Relaxed point defects in MgTe (F-43m)

Each is one defect in a periodic cell, named by the atoms that it adds and removes. Nearby atoms may have rearranged, and its site needn't be the most stable one. Unless it was free, the lattice is the bulk crystal's, which may come from another functional.

Te in place of one Mg atom (Mg63Te65, charge +2), relaxed in r2SCAN:
128
Lattice="-12.9306 0 12.9306 0 12.9306 12.9306 -12.9306 12.9306 0" pbc="T T T"
Mg -6.459 6.459 0.01
Mg -3.321 3.316 0.104
Mg -9.611 9.615 0.067
Mg -9.687 6.457 3.244
Mg -3.336 0.088 3.337
Mg -6.492 3.258 3.251
Mg -0.108 3.313 3.319
Mg -3.251 6.493 3.255
Mg -12.867 9.616 3.32
Mg -6.444 9.684 3.251
Mg -9.625 12.83 3.307
Te -4.85 4.853 4.852
Te -8.08 8.084 4.85
Te -11.324 11.313 4.875
Te -14.554 14.546 4.886
Mg -9.679 3.258 6.439
Mg -6.464 0.014 6.466
Mg -3.249 3.259 6.495
Mg -12.92 6.459 6.472
Mg -6.462 6.471 6.469
Mg -0.006 6.457 6.459
Mg -16.162 9.695 6.493
Mg -9.681 9.684 6.486
Mg -3.243 9.685 6.451
Mg -12.933 12.929 6.514
Mg -6.466 12.917 6.465
Mg -9.705 16.151 6.485
Te -8.079 4.853 8.081
Te -11.32 8.083 8.082
Te -4.844 8.086 8.086
Te -14.552 11.31 8.093
Te -8.08 11.321 8.085
Te -17.778 14.545 8.084
Te -11.315 14.547 8.094
Te -14.538 17.787 8.089
Mg -9.591 0.088 9.597
Mg -12.826 3.315 9.609
Mg -0.056 9.616 9.617
Mg -3.306 12.836 9.624
Mg -6.435 3.26 9.682
Mg -16.156 6.482 9.705
Mg -9.676 6.493 9.679
Mg -3.238 6.46 9.692
Mg -19.368 9.695 9.7
Mg -12.925 9.705 9.705
Mg -6.48 9.685 9.687
Mg -16.157 12.938 9.706
Mg -9.704 12.925 9.706
Mg -12.936 16.16 9.708
Mg -6.486 16.152 9.703
Mg -9.696 19.364 9.698
Te -11.315 4.883 11.314
Te -14.549 8.092 11.312
Te -8.079 8.083 11.323
Te -17.77 11.311 11.312
Te -11.315 11.315 11.316
Te -4.866 11.314 11.326
Te -20.974 14.548 11.31
Te -14.545 14.546 11.316
Te -8.091 14.547 11.316
Te -17.771 17.787 11.323
Te -11.314 17.775 11.316
Te -14.537 21.009 11.324
Mg -9.612 3.315 12.824
Mg -12.931 6.515 12.931
Mg -6.471 6.457 12.924
Mg -3.315 9.616 12.871
Mg -16.157 9.705 12.937
Mg -9.703 9.705 12.926
Mg -19.348 12.93 12.931
Mg -12.93 12.931 12.932
Mg -6.51 12.928 12.933
Mg -16.153 16.16 12.926
Mg -9.706 16.159 12.937
Mg -12.928 19.365 12.934
Te -12.934 25.847 12.928
Te -14.548 4.882 14.547
Te -17.78 8.083 14.541
Te -11.313 8.091 14.549
Te -20.987 11.313 14.54
Te -14.545 11.315 14.546
Te -17.767 14.548 14.548
Te -11.315 14.546 14.546
Te -14.545 17.775 14.547
Te -8.087 17.785 14.54
Te -11.318 21.008 14.545
Te -8.091 11.311 14.551
Te -4.884 14.547 14.554
Te -24.18 14.634 14.612
Te -21.02 17.767 14.564
Te -17.791 20.996 14.571
Te -14.676 24.156 14.679
Mg -9.707 6.48 16.155
Mg -12.936 9.705 16.158
Mg -6.492 9.694 16.162
Mg -16.154 12.925 16.159
Mg -9.703 12.937 16.158
Mg -19.376 16.151 16.157
Mg -12.925 16.158 16.156
Mg -16.164 19.364 16.165
Te -14.538 8.083 17.783
Te -17.775 11.321 17.782
Te -11.309 11.31 17.77
Te -14.544 14.546 17.773
Te -8.082 14.544 17.779
Te -21.02 14.554 17.773
Te -24.229 17.766 17.772
Te -17.785 17.768 17.784
Te -11.321 17.785 17.774
Te -21.013 20.997 17.778
Te -14.57 20.997 17.793
Te -17.793 24.216 17.793
Mg -9.698 9.694 19.369
Mg -12.926 12.927 19.353
Mg -16.158 16.152 19.375
Mg -19.396 19.388 19.395
Te -14.534 11.314 20.996
Te -11.305 14.545 20.98
Te -17.775 14.555 21.017
Te -21.008 17.768 21.007
Te -14.564 17.77 21.017
Te -24.219 20.996 21.001
Te -17.78 20.999 21.013
Te -20.998 24.216 21
Te -24.111 24.157 24.118
Te -14.617 14.641 24.175
Te -17.775 17.77 24.228
Te -21 20.997 24.223
